Relaxed surfaces of PbDy3C (Pm-3m)

Miller indices refer to the conventional cell with roughly a = 4.8 Å. A slab's termination, or an adsorbate's site, needn't be the most stable one. Unless it was free, the lattice is the bulk crystal's, which may come from another functional.

A (100) slab (3 C, 9 Dy and 3 Pb atoms), relaxed in r2SCAN with the first 5 atoms held:
15
Lattice="4.891 0 0 0 4.891 0 0 0 27.5674" pbc="T T F"
Pb 0 0 12.561
Dy 2.445 2.445 12.561
Dy 2.445 0 15.006
Dy 0 2.445 15.006
C 2.445 2.445 15.006
Dy 2.445 2.445 7.714
Pb 0 0 7.848
Dy 2.445 0 10.101
Dy 0 2.445 10.101
C 2.445 2.445 10.05
Pb 0 0 17.458
Dy 2.445 2.445 17.491
C 2.445 2.445 19.824
Dy 2.445 0 20.043
Dy 0 2.445 20.043

A (110) slab (4 C, 12 Dy and 4 Pb atoms), relaxed in r2SCAN:
20
Lattice="4.891 0 0 0 6.9169 0 0 0 29.1737" pbc="T T F"
Dy 2.445 1.876 7.989
Dy 0 6.767 9.29
C 2.445 0.148 9.413
Pb 0 3.331 9.525
Dy 2.445 4.983 10.865
Dy 2.445 1.574 11.305
Pb 0 0.029 12.85
Dy 0 3.505 12.876
C 2.445 3.52 12.864
Dy 2.445 5.385 14.422
Dy 2.445 1.927 14.752
Dy 0 0.047 16.298
C 2.445 0.061 16.31
Pb 0 3.488 16.324
Dy 2.445 5.032 17.868
Dy 2.445 1.525 18.309
Pb 0 6.79 19.649
C 2.445 3.606 19.761
Dy 0 3.309 19.883
Dy 2.445 5.335 21.185

A (310) slab (14 C, 42 Dy and 14 Pb atoms), relaxed in r2SCAN:
70
Lattice="9.7819 0 0 0 15.4666 0 0 0 26.1666" pbc="T T F"
Dy 2.445 0.673 7.927
Dy 2.445 8.116 7.876
Dy 5.023 13.88 8.449
Dy 9.65 13.88 8.449
C 2.445 13.999 8.525
Dy 7.336 11.299 8.642
C 7.336 13.569 8.642
Pb 0.049 6.231 8.691
Pb 4.842 6.231 8.691
Dy 2.445 11.58 9.013
Dy 7.336 4.031 9.168
Dy 2.445 4.091 9.216
Pb 0.034 1.498 9.944
Pb 4.857 1.498 9.944
C 2.445 9.26 9.932
Dy 4.929 9.282 9.913
Dy 9.744 9.282 9.913
C 7.336 9.394 10.114
Dy 7.336 7.048 10.685
Dy 7.336 14.498 10.76
Dy 2.445 14.507 10.859
Dy 2.445 7.002 10.981
C 7.336 4.624 11.408
C 2.445 4.588 11.481
Dy 4.9 4.629 11.545
Dy 9.773 4.629 11.545
Pb 0.042 12.383 11.575
Pb 4.849 12.383 11.575
Dy 7.336 2.255 12.108
Dy 2.445 2.242 12.174
Dy 7.336 10.277 12.223
Dy 2.445 10.155 12.281
Dy 0 0 13.083
Dy 4.891 0 13.083
C 7.336 0.011 13.058
Pb 0 7.733 13.083
Pb 4.891 7.733 13.083
C 2.445 15.456 13.108
Dy 2.445 5.19 13.944
Dy 7.336 5.311 13.886
Dy 7.336 13.225 13.993
Dy 2.445 13.211 14.058
Pb 4.933 3.083 14.591
Pb 9.74 3.083 14.591
Dy 0.009 10.837 14.621
Dy 4.882 10.837 14.621
C 7.336 10.879 14.685
C 2.445 10.843 14.759
Dy 7.336 8.465 15.186
Dy 7.336 0.959 15.308
Dy 2.445 0.969 15.407
Dy 2.445 8.419 15.481
C 2.445 6.073 16.053
C 7.336 6.206 16.235
Pb 4.925 13.969 16.222
Pb 9.748 13.969 16.222
Dy 0.038 6.185 16.253
Dy 4.853 6.185 16.253
Dy 2.445 11.435 16.999
Dy 7.336 11.375 16.951
Dy 7.336 3.887 17.153
C 2.445 1.897 17.524
Dy 2.445 4.167 17.525
Pb 4.94 9.235 17.476
Pb 9.733 9.235 17.476
C 7.336 1.467 17.642
Dy 0.132 1.587 17.718
Dy 4.759 1.587 17.718
Dy 7.336 14.793 18.24
Dy 7.336 7.35 18.291

A (210) slab (12 C, 36 Dy and 12 Pb atoms), relaxed in r2SCAN:
60
Lattice="9.7819 0 0 0 10.9365 0 0 0 28.4638" pbc="T T F"
Dy 2.404 1.021 7.799
Pb 9.751 6.486 7.935
Dy 9.605 9.781 8.424
Dy 5.021 9.991 8.721
Dy 7.535 4.263 8.847
Dy 2.286 4.427 8.815
C 2.436 10.01 8.808
C 7.335 9.783 8.949
Dy 2.407 7.689 9.614
Dy 7.334 7.633 9.731
Pb 4.833 2.22 9.845
Pb 0.079 2.198 9.964
Dy 7.436 0.134 10.829
Dy 4.891 5.432 10.9
C 7.342 5.366 10.86
C 2.451 5.466 10.863
Dy 0.008 5.498 11.044
Dy 2.367 10.884 10.999
Pb 4.894 8.777 11.974
Pb 9.778 8.757 12.039
Dy 2.46 3.281 12.077
Dy 7.336 3.291 12.13
Dy 4.898 1.077 13.127
Dy 2.465 6.645 13.058
Dy 7.328 6.582 13.088
Dy 0.008 1.099 13.215
C 2.452 1.114 13.192
C 7.343 1.112 13.189
Pb 4.898 4.378 14.207
Dy 7.346 9.824 14.16
Pb 0.007 4.371 14.257
Dy 2.455 9.861 14.304
Dy 4.899 7.65 15.249
C 2.452 7.637 15.275
C 7.343 7.635 15.272
Dy 0.007 7.672 15.337
Dy 7.356 2.104 15.406
Dy 2.437 2.167 15.375
Dy 2.445 5.459 16.334
Dy 7.351 5.469 16.387
Pb 4.887 10.929 16.425
Pb 0.003 10.909 16.489
Dy 4.899 3.252 17.419
Dy 7.258 8.802 17.465
Dy 0 3.317 17.564
C 7.342 3.283 17.601
C 2.451 3.383 17.604
Dy 2.545 8.615 17.634
Pb 4.97 6.551 18.499
Pb 9.724 6.529 18.618
Dy 2.443 1.116 18.733
Dy 7.298 1.061 18.85
C 2.444 9.902 19.515
Dy 7.177 4.322 19.648
Dy 2.644 4.487 19.617
Dy 0.13 9.695 19.743
C 7.327 9.676 19.656
Dy 4.714 9.905 20.039
Pb 4.86 2.264 20.529
Dy 7.295 7.728 20.665
